Relaxed structures from a DFT study of these cases:
- an O vacancy with added 2 H near the interface of amorphous Al2O3 on amorphous In3GaZn2O8
- an O vacancy near the interface of amorphous Al2O3 on amorphous In3GaZn2O8

They can include metastable forms and reference structures, such as a clean host or a free molecule. Learned potentials proposed many of the starting structures, and made any amorphous part.

A periodic cell (Al52Ga10H2In30O157Zn20, charge +2), relaxed in r2SCAN:
271
Lattice="11 0 0 0 11 0 0 0 26.1985" pbc="T T T"
O 0.376 10.194 0.218
In 8.349 3.532 0.312
O 7.544 9.46 0.293
In 2.519 3.799 0.526
O 5.675 7.087 0.708
Zn 6.846 0.191 0.839
Zn 3.555 0.443 0.771
Ga 5.659 5.185 0.901
O 9.237 5.277 0.963
In 3.541 7.533 1.102
In 9.428 9.253 1.116
O 5.977 3.233 1.167
O 1.384 7.861 1.176
In 0.115 6.177 1.267
O 3.839 5.259 1.402
Zn 0.042 2.547 1.55
O 3.307 9.769 1.734
O 9.188 2.352 1.785
O 3.31 2.132 1.921
Zn 1.368 9.799 1.976
O 1.039 4.132 2.127
O 5.857 0.136 2.514
O 9.392 7.633 2.472
O 0.845 0.935 2.55
Zn 8.588 5.819 2.692
O 8.893 10.619 2.664
In 5.34 2.148 2.821
O 6.586 5.57 2.875
O 3.978 7.364 3.163
H 6.425 4.749 3.393
Zn 4.018 5.255 3.39
Ga 10.391 0.223 3.533
Ga 2.328 1.642 3.457
O 0.613 6.693 3.533
Zn 8.915 2.724 3.64
In 4.338 9.585 3.557
O 0.304 9.568 3.698
O 7.192 1.996 4.007
O 9.492 4.549 3.971
In 0.728 4.669 4.107
Ga 10.232 7.883 4.122
O 4.913 3.7 4.156
O 3.502 0.464 4.269
Zn 2.343 7.289 4.271
O 6.175 8.97 4.254
In 7.321 10.75 4.254
O 1.774 2.839 4.739
In 6.447 6.99 4.717
O 10.101 1.493 4.822
O 2.689 5.439 4.838
O 8.556 7.126 5.054
O 2.963 8.843 5.272
Zn 1.19 9.574 5.499
In 6.281 2.76 5.732
O 8.818 10.061 5.681
O 6.989 4.883 5.764
O 10.877 8.063 5.902
O 6.205 0.467 5.969
In 9.054 5.16 5.967
Zn 4.174 0.48 6.084
Zn 0.519 2.686 6.227
In 3.105 4.018 6.24
O 0.196 4.842 6.164
O 5.118 6.804 6.287
O 4.37 2.392 6.559
In 9.736 0.556 6.793
H 7.685 2.752 6.937
In 8.915 8.328 6.961
O 0.704 10.679 6.997
Zn 0.461 6.541 7.077
In 3.907 8.218 7.143
Zn 5.9 5.387 7.353
O 10.069 2.514 7.459
O 4.247 10.268 7.618
O 1.911 2.922 7.666
O 9.459 6.327 7.698
O 1.806 7.734 7.867
O 7.099 8.653 7.928
In 6.435 10.726 7.961
O 4.157 4.67 8.081
Ga 0.873 9.396 8.298
O 8.401 0.452 8.429
In 3.884 2.498 8.659
In 7.829 2.666 8.831
O 10.128 8.988 8.797
O 5.915 1.672 8.863
O 6.84 4.745 8.929
In 0.299 2.969 9.175
O 4.372 7.987 9.236
Zn 8.633 5.517 9.299
O 9.383 3.782 9.84
Zn 2.275 7.456 9.846
O 3.224 1.017 9.946
In 6.54 8.115 9.891
O 1.821 9.546 9.865
In 3.962 10.065 9.867
O 10.878 1.07 9.994
In 4.812 5.141 10.077
O 6.104 10.171 10.142
In 9.152 0.035 10.356
O 1.797 3.68 10.4
O 8.467 7.143 10.406
Ga 10.128 7.966 10.384
Zn 1.49 0.35 10.646
O 0.512 6.829 10.621
O 4.57 3.183 10.677
Zn 5.884 1.586 10.867
O 7.899 1.651 10.899
O 3.19 6.251 11.064
O 5.985 6.465 11.142
O 9.835 9.449 11.542
Ga 2.965 2.713 11.576
In 1.399 5.258 11.866
In 9.074 2.985 11.976
O 3.73 9.509 11.994
Zn 7.808 6.421 12.173
O 2.023 1.258 12.27
In 4.471 7.443 12.302
O 10.796 3.944 12.441
O 7.852 4.569 12.626
O 5.276 1.202 12.656
O 6.239 8.536 12.672
Zn 5.5 10.315 12.804
O 2.878 4.034 12.856
O 9.964 1.316 13.217
Ga 9.908 8.936 13.337
O 8.681 7.546 13.521
Ga 0.78 1.406 13.582
In 2.44 9.445 13.634
O 0.612 8.345 13.716
O 0.892 5.628 14.026
O 3.38 7.514 14.001
Ga 5.866 2.026 14.171
Al 10.922 4.199 14.168
O 5.641 3.866 14.267
Al 7.469 4.219 14.313
O 7.696 2.399 14.378
Zn 3.807 4.455 14.387
In 7.105 8.489 14.594
O 1.284 10.927 14.553
O 0.87 2.832 14.732
O 6.335 10.447 14.658
O 9.396 9.914 14.836
Al 0.73 7.068 14.946
O 9.395 4.486 15.017
In 9.116 1.061 15.199
O 7.24 5.701 15.372
O 3.047 9.384 15.704
O 5.23 1.567 15.904
O 4.021 5.762 15.901
O 10.187 7.241 15.855
Al 3.617 7.635 15.852
O 5.593 7.683 15.948
Al 8.942 5.963 15.952
O 1.898 6.887 16.221
Al 6.119 0.058 16.277
O 2.974 3.516 16.267
Al 9.747 8.944 16.324
Al 1.793 10.512 16.252
Al 5.732 5.856 16.411
Al 1.191 2.627 16.499
O 8.058 8.455 16.629
O 10.346 2.052 16.695
Al 2.345 5.189 16.683
O 7.798 0.401 16.783
O 2.025 1.127 16.869
Al 4.518 2.864 16.933
O 0.268 9.71 16.94
O 0.61 4.309 17.032
O 5.707 4.18 17.233
Al 9.75 3.578 17.413
O 5.48 9.855 17.398
O 8.866 5.162 17.533
Al 6.514 8.283 17.495
O 8.013 2.884 17.837
O 3.837 7.764 17.856
O 6.592 6.416 17.979
Al 7.242 4.459 18.118
O 2.572 10.256 18.224
Al 7.896 1.224 18.343
O 4.18 2.014 18.426
O 2.522 5.31 18.433
Al 4.072 9.414 18.351
Al 2.515 1.127 18.696
Al 0.814 9.621 18.674
O 1.399 2.574 18.79
Al 2.688 6.97 18.93
Al 1.096 4.377 19.084
O 6.456 0.612 19.195
O 10.166 3.503 19.215
O 1.304 8.002 19.17
O 6.813 8.572 19.252
O 10.133 9.105 19.292
O 9.303 0.89 19.378
Al 10.863 1.859 19.538
O 0.03 5.75 19.517
O 0.769 0.214 19.562
Al 7.2 6.842 19.687
Al 5.037 1.556 19.938
O 7.478 4.751 19.878
Al 10.648 7.454 19.93
Al 9.41 5.054 20
O 8.906 6.826 20.048
O 4.522 9.391 20.151
Al 6.372 10.019 20.303
Al 9.46 10.366 20.283
O 3.332 0.896 20.402
O 3.434 6.808 20.517
O 5.862 2.866 20.932
O 1.876 4.305 20.861
O 5.923 6.429 20.871
O 7.957 10.221 21.109
O 0.429 1.922 21.277
Al 6.102 4.676 21.279
Al 4.81 7.8 21.272
Al 0.94 0.208 21.447
O 5.539 0.385 21.42
Al 3.778 10.504 21.5
Al 2.947 5.516 21.601
O 0.128 7.465 21.65
O 2.068 9.849 21.578
O 9.746 4.7 21.723
O 10.402 10.429 21.757
O 6.152 8.789 21.994
Al 1.403 3.104 22.06
Al 6.414 1.735 22.244
O 4.366 4.616 22.206
Al 1.697 8.171 22.399
Al 0.144 5.787 22.529
O 3.633 8.277 22.589
O 8.109 2.154 22.698
Al 7.568 9.51 22.672
O 7.151 4.797 22.791
O 1.92 6.337 22.764
Al 8.703 3.882 22.888
O 2.789 2.413 22.978
O 0.691 4.088 23.267
O 3.953 10.894 23.347
O 0.986 0.448 23.468
Al 4.14 3.428 23.502
O 9.011 8.888 23.505
Al 10.476 10.026 23.453
O 5.572 2.379 23.683
O 7.03 10.972 23.672
Al 2.631 0.888 23.885
O 0.759 8.831 23.891
O 10.175 5.983 24.005
Al 8.325 1.215 24.238
Al 6.583 5.73 24.201
O 5.029 6.416 24.179
Al 4.142 7.878 24.209
Al 5.375 10.737 24.395
O 9.275 3.562 24.548
Al 9.332 7.402 24.489
O 9.792 0.318 24.591
Al 10.964 4.189 24.844
O 7.611 7.065 24.834
O 5.382 9.04 24.88
Al 0.475 0.774 25.343
O 4.033 3.439 25.29
O 2.839 8.085 25.364
O 6.591 4.538 25.521
O 2.305 0.827 25.578
Al 5.699 2.595 25.583
Al 1.049 8.517 25.649
O 7.45 1.772 25.681
O 0.36 2.53 25.797
Al 6.585 8.143 25.842
O 5.174 0.759 25.852
O 1.075 5.122 25.881
O 10.273 7.87 25.914

A periodic cell (Al52Ga10H2In30O157Zn20, charge +2), relaxed in r2SCAN:
271
Lattice="11 0 0 0 11 0 0 0 26.1985" pbc="T T T"
O 0.375 10.221 0.208
In 8.337 3.553 0.34
O 7.538 9.546 0.301
In 2.561 3.849 0.544
O 5.642 7.194 0.666
Zn 3.591 0.531 0.783
Zn 6.833 0.285 0.854
O 9.306 5.274 0.91
Ga 5.758 5.285 1.053
In 3.563 7.574 1.065
In 9.431 9.3 1.082
O 6.015 3.255 1.217
O 1.414 7.891 1.162
In 0.142 6.203 1.264
O 3.867 5.319 1.393
Zn 0.03 2.583 1.557
O 3.316 9.823 1.704
O 9.175 2.354 1.819
Zn 1.378 9.829 1.943
O 3.395 2.179 1.963
O 1.078 4.123 2.135
O 9.38 7.667 2.427
O 5.876 0.306 2.545
O 0.867 0.952 2.543
Zn 8.522 5.834 2.582
O 8.932 10.654 2.659
O 6.608 5.651 2.763
In 5.434 2.329 2.976
O 4.02 7.399 3.16
Ga 2.376 1.63 3.422
Zn 3.979 5.306 3.36
Ga 10.433 0.231 3.535
O 0.598 6.68 3.482
In 4.296 9.663 3.531
Zn 8.88 2.716 3.662
O 0.326 9.561 3.682
O 9.49 4.546 3.87
In 0.732 4.657 4.111
Ga 10.21 7.889 4.061
O 6.15 9.06 4.109
O 7.206 1.998 4.239
Zn 2.331 7.282 4.217
In 7.344 10.75 4.188
O 3.444 0.431 4.341
O 4.806 3.844 4.283
In 6.294 7.065 4.316
O 1.87 2.843 4.699
O 10.154 1.445 4.891
H 6.288 4.44 4.942
O 2.625 5.467 4.877
O 8.401 7.081 4.966
O 2.972 8.795 5.262
Zn 1.195 9.491 5.474
O 8.837 9.926 5.571
O 6.896 4.544 5.739
In 8.97 5.191 5.788
O 10.832 7.958 5.845
O 6.266 0.221 6.041
In 3.367 3.904 6.033
Zn 4.21 0.373 6.123
O 0.074 4.689 6.139
O 5.229 6.762 6.103
Zn 0.681 2.581 6.177
In 6.679 2.325 6.274
O 4.529 2.256 6.587
In 9.747 0.327 6.769
In 8.843 8.209 6.882
Zn 0.442 6.409 6.996
O 0.719 10.576 6.988
In 3.942 8.075 7.072
H 9.486 2.859 7.198
Zn 5.88 5.396 7.291
O 10.238 2.301 7.462
O 9.372 6.223 7.59
O 4.255 10.117 7.621
O 1.948 2.859 7.65
O 1.792 7.603 7.809
O 7.09 8.511 7.935
O 4.168 4.622 7.994
In 6.447 10.554 8.05
Ga 0.876 9.253 8.259
O 8.436 0.321 8.415
In 3.858 2.445 8.636
O 10.129 8.859 8.73
O 5.87 1.519 8.918
In 7.7 2.673 8.874
O 6.789 4.811 8.91
In 0.389 2.956 9.234
Zn 8.646 5.465 9.25
O 4.382 7.798 9.16
O 9.416 3.722 9.762
Zn 2.254 7.357 9.795
O 1.817 9.454 9.827
In 3.95 9.942 9.832
O 3.251 0.92 9.912
In 6.54 7.964 9.885
O 10.916 1.052 9.992
In 4.759 5.148 10.015
O 6.082 10.007 10.16
In 9.179 0.034 10.359
O 1.867 3.704 10.407
O 8.479 7.055 10.405
Ga 10.119 7.918 10.361
Zn 1.532 0.29 10.614
O 4.567 3.165 10.636
O 0.496 6.768 10.6
Zn 5.825 1.536 10.893
O 7.88 1.64 10.874
O 3.177 6.232 11.071
O 5.965 6.387 11.19
O 9.837 9.413 11.511
Ga 2.996 2.716 11.604
In 1.406 5.257 11.892
In 9.081 2.949 11.971
O 3.718 9.456 11.977
O 2.024 1.259 12.233
Zn 7.811 6.376 12.187
In 4.468 7.388 12.333
O 10.81 3.906 12.421
O 7.86 4.521 12.616
O 5.248 1.167 12.673
O 6.216 8.495 12.712
Zn 5.478 10.272 12.807
O 2.896 4.03 12.877
O 9.97 1.282 13.191
Ga 9.905 8.912 13.319
O 8.678 7.53 13.509
Ga 0.789 1.388 13.559
In 2.438 9.416 13.63
O 0.609 8.325 13.705
O 0.87 5.613 14.015
O 3.357 7.482 14.013
Ga 5.874 1.984 14.184
Al 10.915 4.174 14.155
O 5.65 3.827 14.265
Al 7.472 4.188 14.309
O 7.705 2.365 14.366
Zn 3.823 4.426 14.419
O 1.3 10.917 14.54
In 7.109 8.482 14.604
O 0.869 2.81 14.717
O 6.343 10.452 14.656
O 9.401 9.895 14.822
Al 0.729 7.052 14.942
O 9.386 4.468 14.992
In 9.125 1.039 15.198
O 7.236 5.683 15.358
O 3.048 9.371 15.699
O 10.182 7.227 15.844
O 5.234 1.553 15.92
O 4.025 5.752 15.914
Al 8.94 5.944 15.936
Al 3.614 7.621 15.864
O 5.594 7.673 15.952
O 1.893 6.869 16.218
Al 1.8 10.506 16.25
Al 6.127 0.047 16.286
O 2.98 3.506 16.265
Al 9.751 8.932 16.317
Al 5.739 5.848 16.416
Al 1.188 2.619 16.489
O 8.059 8.455 16.626
O 10.345 2.05 16.684
Al 2.341 5.177 16.691
O 7.807 0.391 16.788
O 2.019 1.122 16.869
Al 4.522 2.855 16.946
O 0.27 9.703 16.933
O 0.611 4.302 17.013
O 5.712 4.171 17.238
Al 9.752 3.57 17.419
O 5.481 9.844 17.396
O 8.865 5.151 17.517
Al 6.517 8.276 17.499
O 8.016 2.878 17.843
O 3.831 7.759 17.856
O 6.599 6.411 17.979
Al 7.247 4.453 18.127
O 2.574 10.253 18.217
Al 7.897 1.219 18.349
O 4.175 2.012 18.438
O 2.52 5.306 18.439
Al 4.073 9.41 18.355
Al 2.51 1.125 18.706
Al 0.817 9.625 18.674
O 1.402 2.581 18.793
Al 2.688 6.967 18.939
Al 1.099 4.378 19.103
O 6.451 0.613 19.193
O 10.17 3.509 19.218
O 1.307 8.005 19.169
O 6.815 8.571 19.252
O 10.139 9.113 19.296
O 9.31 0.895 19.376
Al 10.866 1.866 19.544
O 0.031 5.755 19.507
O 0.778 0.224 19.558
Al 7.204 6.841 19.691
O 7.487 4.755 19.885
Al 10.651 7.458 19.93
Al 5.033 1.557 19.954
Al 9.414 5.062 20.006
O 8.911 6.833 20.04
O 4.523 9.394 20.147
Al 6.371 10.019 20.306
Al 9.464 10.373 20.287
O 3.325 0.893 20.413
O 3.436 6.812 20.525
O 5.862 2.873 20.944
O 1.867 4.322 20.878
O 5.925 6.433 20.87
O 7.959 10.237 21.105
O 0.435 1.937 21.279
Al 6.099 4.684 21.304
Al 4.818 7.806 21.273
Al 0.947 0.225 21.448
O 5.538 0.391 21.422
Al 3.774 10.495 21.514
Al 2.947 5.529 21.618
O 0.127 7.47 21.649
O 2.055 9.857 21.573
O 9.751 4.721 21.728
O 10.404 10.453 21.759
O 6.163 8.805 21.982
Al 1.395 3.121 22.078
O 4.365 4.626 22.214
Al 6.425 1.736 22.258
Al 1.691 8.19 22.397
Al 0.143 5.803 22.545
O 3.637 8.327 22.569
O 8.117 2.196 22.68
Al 7.563 9.548 22.677
O 7.145 4.831 22.822
O 1.922 6.361 22.776
Al 8.699 3.921 22.897
O 2.785 2.439 22.991
O 0.681 4.105 23.286
O 3.947 10.929 23.352
O 0.99 0.469 23.478
Al 4.147 3.44 23.511
O 9.003 8.921 23.514
Al 10.469 10.057 23.457
O 7.037 0.041 23.647
O 5.582 2.401 23.695
Al 2.631 0.919 23.902
O 0.749 8.853 23.88
O 10.156 5.996 24.011
O 5.037 6.475 24.126
Al 8.349 1.295 24.239
Al 6.576 5.77 24.241
Al 4.163 7.941 24.189
Al 5.385 10.813 24.386
Al 9.331 7.427 24.493
O 9.79 0.352 24.592
O 9.263 3.554 24.551
O 5.407 9.109 24.838
Al 10.953 4.198 24.869
O 7.614 7.111 24.862
Al 0.472 0.806 25.346
O 4.037 3.457 25.297
O 2.849 8.146 25.335
O 2.304 0.874 25.597
Al 5.702 2.657 25.622
O 6.583 4.601 25.584
Al 1.06 8.546 25.631
O 7.452 1.816 25.684
O 0.326 2.549 25.811
Al 6.59 8.228 25.831
O 5.182 0.811 25.852
O 1.092 5.134 25.885
O 10.288 7.898 25.907

A periodic cell (Al52Ga10H2In30O157Zn20, charge +2), relaxed in r2SCAN:
271
Lattice="11 0 0 0 11 0 0 0 26.1985" pbc="T T T"
O 0.366 10.159 0.206
In 8.313 3.531 0.298
O 7.515 9.464 0.286
In 2.519 3.764 0.588
O 5.588 7.125 0.655
Zn 6.843 0.214 0.808
Zn 3.56 0.375 0.755
O 9.263 5.228 0.965
Ga 5.721 5.233 1.054
In 3.504 7.47 1.113
In 9.405 9.203 1.088
O 5.938 3.203 1.161
O 1.357 7.805 1.197
In 0.112 6.107 1.384
O 3.845 5.211 1.456
Zn 10.993 2.505 1.578
O 9.129 2.318 1.748
O 3.266 9.716 1.733
O 3.284 2.051 1.938
Zn 1.326 9.786 1.953
O 1.05 4.008 2.252
O 9.377 7.574 2.442
O 5.785 0.115 2.472
O 0.773 0.872 2.579
Zn 8.471 5.751 2.646
O 8.851 10.601 2.579
In 5.303 2.16 2.792
O 6.536 5.6 2.796
O 4.023 7.294 3.19
Ga 2.28 1.569 3.443
Zn 4.075 5.146 3.432
Ga 10.304 0.149 3.568
Zn 8.804 2.767 3.566
O 0.565 6.565 3.591
O 0.249 9.5 3.643
In 4.25 9.545 3.567
O 7.107 1.955 3.952
O 9.447 4.536 3.968
Ga 10.183 7.804 4.098
In 7.277 10.709 4.09
Zn 2.334 7.132 4.243
O 3.344 0.332 4.342
O 4.65 3.492 4.308
In 0.637 4.49 4.267
In 6.344 6.992 4.409
O 6.074 9.043 4.366
O 9.959 1.519 4.744
O 2.633 5.301 4.84
O 1.705 2.617 4.858
O 8.453 7.099 5.015
O 2.976 8.688 5.245
Zn 1.198 9.461 5.361
O 8.917 10.029 5.449
In 6.16 2.642 5.705
O 7.01 4.539 5.888
In 8.983 5.178 5.949
O 10.856 8.068 5.874
O 6.771 0.62 6.144
In 3.141 3.818 6.146
O 5.241 6.722 6.155
Zn 3.554 0.288 6.269
O 0.071 4.806 6.293
Zn 1.013 1.662 6.396
In 8.905 0.86 6.473
O 4.308 2.09 6.614
O 1.427 10.704 6.841
In 8.897 8.397 6.869
H 8.131 2.755 7.058
Zn 0.42 6.538 7.053
In 4 8.087 7.056
Zn 5.933 5.337 7.292
O 10.483 1.786 7.551
O 4.35 10.14 7.576
O 1.968 2.845 7.721
O 9.382 6.426 7.657
O 1.851 7.696 7.806
O 7.133 8.714 7.91
O 4.203 4.588 7.997
In 6.393 10.742 8.059
Ga 1.025 9.421 8.159
H 10.615 1.165 8.312
O 8.378 0.445 8.515
In 3.915 2.501 8.7
O 10.267 9.072 8.66
O 5.93 1.717 8.912
In 7.768 2.751 8.903
O 6.838 4.797 8.964
O 4.442 7.853 9.146
In 0.398 3.167 9.151
Zn 8.653 5.588 9.252
O 9.467 3.833 9.679
Zn 2.26 7.43 9.77
In 6.583 8.091 9.834
O 1.849 9.549 9.812
O 3.325 0.929 9.886
In 3.97 9.952 9.851
O 10.955 1.186 9.982
In 4.798 5.214 10.008
O 6.071 10.123 10.178
Ga 10.177 8.067 10.265
In 9.219 0.14 10.387
O 1.868 3.83 10.401
O 8.521 7.214 10.373
Zn 1.58 0.411 10.578
O 0.503 6.865 10.564
O 4.564 3.248 10.698
Zn 5.854 1.629 10.905
O 7.913 1.741 10.915
O 3.198 6.316 11.046
O 6.01 6.484 11.132
O 9.892 9.505 11.493
Ga 2.972 2.864 11.633
In 1.398 5.38 11.886
In 9.092 3.015 12.025
O 3.744 9.494 11.99
Zn 7.841 6.482 12.146
O 2.048 1.368 12.212
In 4.507 7.435 12.321
O 10.827 3.971 12.403
O 7.872 4.621 12.594
O 5.289 1.21 12.673
O 6.25 8.538 12.709
Zn 5.516 10.319 12.792
O 2.88 4.166 12.898
O 9.998 1.321 13.184
Ga 9.931 8.975 13.299
O 8.708 7.598 13.494
Ga 0.818 1.432 13.551
In 2.469 9.438 13.635
O 0.627 8.38 13.716
O 0.851 5.689 13.996
O 3.397 7.503 14.009
Al 10.936 4.229 14.14
Ga 5.897 2.04 14.177
O 5.667 3.884 14.249
O 7.735 2.431 14.323
Al 7.485 4.263 14.283
Zn 3.849 4.507 14.423
O 1.347 10.966 14.524
In 7.129 8.517 14.606
O 0.886 2.862 14.702
O 6.356 10.483 14.654
O 9.422 9.945 14.815
O 9.398 4.519 14.96
Al 0.727 7.105 14.953
In 9.128 1.081 15.186
O 7.253 5.738 15.353
O 3.053 9.39 15.701
O 5.255 1.595 15.905
O 4.042 5.786 15.938
Al 8.96 5.969 15.936
O 10.183 7.269 15.855
Al 3.63 7.645 15.867
O 5.607 7.707 15.956
O 1.903 6.889 16.212
Al 1.813 10.538 16.247
Al 6.131 0.077 16.281
O 2.991 3.539 16.259
Al 9.755 8.979 16.316
Al 5.76 5.885 16.422
Al 1.198 2.65 16.471
O 8.064 8.513 16.627
O 10.354 2.079 16.662
Al 2.35 5.202 16.701
O 7.812 0.429 16.775
O 2.027 1.157 16.862
Al 4.534 2.888 16.937
O 0.28 9.738 16.926
O 0.62 4.321 17.017
O 5.732 4.198 17.225
Al 9.763 3.581 17.431
O 5.481 9.876 17.396
O 8.875 5.16 17.505
Al 6.527 8.31 17.501
O 8.027 2.892 17.849
O 3.835 7.78 17.861
O 6.618 6.437 17.977
Al 7.26 4.469 18.124
O 2.576 10.279 18.206
Al 7.903 1.232 18.349
O 4.188 2.039 18.424
O 2.521 5.322 18.449
Al 4.075 9.432 18.356
Al 2.521 1.15 18.698
Al 0.819 9.64 18.67
O 1.405 2.591 18.807
Al 2.693 6.985 18.945
Al 1.097 4.388 19.108
O 6.459 0.622 19.188
O 10.176 3.514 19.224
O 1.309 8.02 19.164
O 6.815 8.587 19.255
O 10.137 9.116 19.28
O 9.313 0.897 19.375
O 0.021 5.765 19.495
O 0.776 0.226 19.57
Al 10.871 1.868 19.555
Al 7.204 6.856 19.697
Al 5.045 1.571 19.938
O 7.492 4.769 19.881
Al 10.654 7.466 19.93
Al 9.415 5.07 20.021
O 8.909 6.843 20.062
O 4.517 9.401 20.15
Al 6.368 10.028 20.313
Al 9.461 10.37 20.282
O 3.342 0.908 20.388
O 3.426 6.815 20.534
O 5.87 2.881 20.928
O 1.844 4.328 20.887
O 5.919 6.437 20.871
O 7.958 10.233 21.105
O 0.418 1.928 21.292
Al 6.096 4.687 21.3
Al 4.805 7.806 21.29
O 5.541 0.402 21.415
Al 0.93 0.213 21.469
Al 3.771 10.52 21.494
Al 2.939 5.526 21.622
O 0.144 7.457 21.645
O 2.064 9.859 21.572
O 9.761 4.697 21.732
O 10.396 10.42 21.759
O 6.149 8.807 21.979
Al 1.383 3.114 22.084
O 4.353 4.608 22.201
Al 6.411 1.751 22.251
Al 1.697 8.18 22.406
Al 0.147 5.789 22.561
O 3.622 8.293 22.595
O 8.106 2.17 22.692
Al 7.563 9.523 22.67
O 7.148 4.807 22.814
O 1.921 6.343 22.795
Al 8.705 3.898 22.902
O 2.775 2.413 22.975
O 0.694 4.091 23.312
O 3.945 10.915 23.33
O 0.978 0.447 23.466
Al 4.117 3.433 23.51
O 8.995 8.878 23.498
Al 10.46 10.009 23.457
O 5.561 2.401 23.684
O 7.024 10.987 23.66
Al 2.622 0.892 23.892
O 0.752 8.825 23.89
O 10.142 5.974 24.007
O 5.013 6.418 24.118
Al 8.329 1.234 24.235
Al 6.559 5.729 24.235
Al 4.118 7.87 24.215
Al 5.366 10.747 24.375
Al 9.301 7.391 24.492
O 9.781 0.306 24.588
O 9.277 3.529 24.552
O 5.356 9.052 24.848
Al 10.965 4.142 24.895
O 7.583 7.074 24.85
O 3.991 3.417 25.294
Al 0.467 0.743 25.352
O 2.81 8.049 25.371
O 2.297 0.795 25.582
Al 5.662 2.606 25.593
O 6.572 4.57 25.579
O 7.422 1.774 25.663
Al 1.025 8.469 25.651
O 5.154 0.755 25.836
O 0.346 2.491 25.824
Al 6.544 8.165 25.829
O 10.256 7.856 25.898
O 1.052 5.07 25.968
